Relaxed structures: P63/mmc Ru(0001) on I-4 InPS4(100)

8 cells of Ru(0001) on 1 of InPS4(100), with [11-20] along [010]; the film is strained by +4.4% and −3.1% in the plane and −0.1% along its normal. The learned potential PET-MAD placed the film on the substrate, for up to three pairs of terminations. DFT then relaxed up to 6 Å on each side of the interface, with the rest of the substrate held and the rest of the film rigid, and the same atoms of each slab alone.

The interface (In7P7Ru48S28), relaxed in r2SCAN+rVV10:
90
Lattice="5.6373 0 0 0 9.0581 0 0 0 44.8" pbc="T T F"
S 3.793 7.943 6.705
S 1.341 5.667 6.859
P 2.586 6.724 7.862
In 5.181 8.206 8.707
S 4.073 5.721 9.018
S 1.815 7.907 9.416
S 1.068 3.353 9.52
S 4.233 1.204 9.779
P 5.627 2.244 10.86
In 2.818 4.534 10.862
S 1.331 1.145 11.935
S 4.546 3.345 12.215
S 3.909 7.874 12.337
S 1.47 5.713 12.595
In 0 0 13.685
P 2.819 6.794 13.685
S 4.167 5.713 14.776
S 1.728 7.874 15.034
S 1.091 3.345 15.155
S 4.289 1.184 15.413
P 0 2.265 16.504
In 2.819 4.529 16.504
S 1.349 1.184 17.595
S 4.546 3.345 17.852
S 3.909 7.874 17.974
S 1.47 5.713 18.232
In 0 0 19.323
P 2.819 6.794 19.323
S 4.167 5.713 20.413
S 1.709 7.847 20.69
S 1.109 3.267 20.808
S 4.266 1.168 21.016
In 2.739 4.615 22.104
P 0.004 2.187 22.158
S 4.485 3.355 23.398
S 1.005 1.075 23.498
S 3.724 7.922 23.768
S 1.933 5.164 24.369
In 4.366 1.076 25.098
P 2.769 6.874 25.224
S 0.984 8.1 25.794
S 5.061 5.43 25.92
Ru 3.543 6.442 27.359
Ru 0.857 6.413 27.463
Ru 0.784 1.923 27.6
Ru 3.667 1.881 27.602
Ru 2.227 4.091 27.596
Ru 5.033 4.061 27.637
Ru 2.217 8.71 27.63
Ru 5.072 8.704 27.59
Ru 2.221 1.187 29.648
Ru 5.065 1.176 29.644
Ru 0.836 3.434 29.644
Ru 2.239 5.702 29.595
Ru 5.053 5.702 29.64
Ru 0.82 7.946 29.646
Ru 3.663 7.944 29.62
Ru 3.627 3.442 29.657
Ru 3.649 1.886 31.748
Ru 0.837 6.409 31.742
Ru 3.63 6.408 31.75
Ru 2.249 8.673 31.739
Ru 0.824 1.884 31.767
Ru 2.23 4.156 31.785
Ru 5.057 4.155 31.759
Ru 5.04 8.674 31.758
Ru 2.235 1.182 33.883
Ru 5.054 1.182 33.883
Ru 0.826 3.446 33.883
Ru 3.644 3.446 33.883
Ru 2.235 5.711 33.883
Ru 5.054 5.711 33.883
Ru 0.826 7.975 33.883
Ru 3.644 7.975 33.883
Ru 0.825 1.903 36.026
Ru 3.644 1.903 36.026
Ru 2.235 4.168 36.026
Ru 5.053 4.168 36.026
Ru 0.825 6.432 36.026
Ru 3.644 6.432 36.026
Ru 2.235 8.697 36.026
Ru 5.053 8.697 36.026
Ru 2.235 1.193 38.078
Ru 5.053 1.193 38.078
Ru 0.826 3.458 38.078
Ru 3.644 3.458 38.078
Ru 2.235 5.722 38.078
Ru 5.053 5.722 38.078
Ru 0.826 7.987 38.078
Ru 3.644 7.987 38.078

The strained slab of P63/mmc Ru(0001) alone (Ru48), relaxed in r2SCAN+rVV10:
48
Lattice="5.6373 0 0 0 9.0581 0 0 0 24" pbc="T T F"
Ru 0.802 1.868 6.776
Ru 3.62 1.868 6.776
Ru 2.211 4.132 6.776
Ru 5.03 4.132 6.776
Ru 0.802 6.397 6.776
Ru 3.62 6.397 6.776
Ru 2.211 8.661 6.776
Ru 5.03 8.661 6.776
Ru 2.211 1.159 8.807
Ru 5.03 1.159 8.807
Ru 0.802 3.424 8.807
Ru 3.621 3.424 8.807
Ru 2.211 5.688 8.807
Ru 5.03 5.688 8.807
Ru 0.802 7.953 8.807
Ru 3.621 7.953 8.807
Ru 0.802 1.878 10.931
Ru 3.621 1.878 10.931
Ru 2.211 4.142 10.931
Ru 5.03 4.142 10.931
Ru 0.802 6.407 10.931
Ru 3.621 6.407 10.931
Ru 2.211 8.671 10.931
Ru 5.03 8.671 10.931
Ru 2.211 1.161 13.056
Ru 5.03 1.161 13.056
Ru 0.802 3.425 13.056
Ru 3.621 3.425 13.056
Ru 2.211 5.69 13.056
Ru 5.03 5.69 13.056
Ru 0.802 7.955 13.056
Ru 3.621 7.955 13.056
Ru 0.801 1.883 15.198
Ru 3.62 1.883 15.198
Ru 2.211 4.147 15.198
Ru 5.029 4.147 15.198
Ru 0.801 6.412 15.198
Ru 3.62 6.412 15.198
Ru 2.211 8.676 15.198
Ru 5.029 8.676 15.198
Ru 2.211 1.173 17.251
Ru 5.03 1.173 17.251
Ru 0.802 3.437 17.251
Ru 3.62 3.437 17.251
Ru 2.211 5.702 17.251
Ru 5.03 5.702 17.251
Ru 0.802 7.966 17.251
Ru 3.62 7.966 17.251
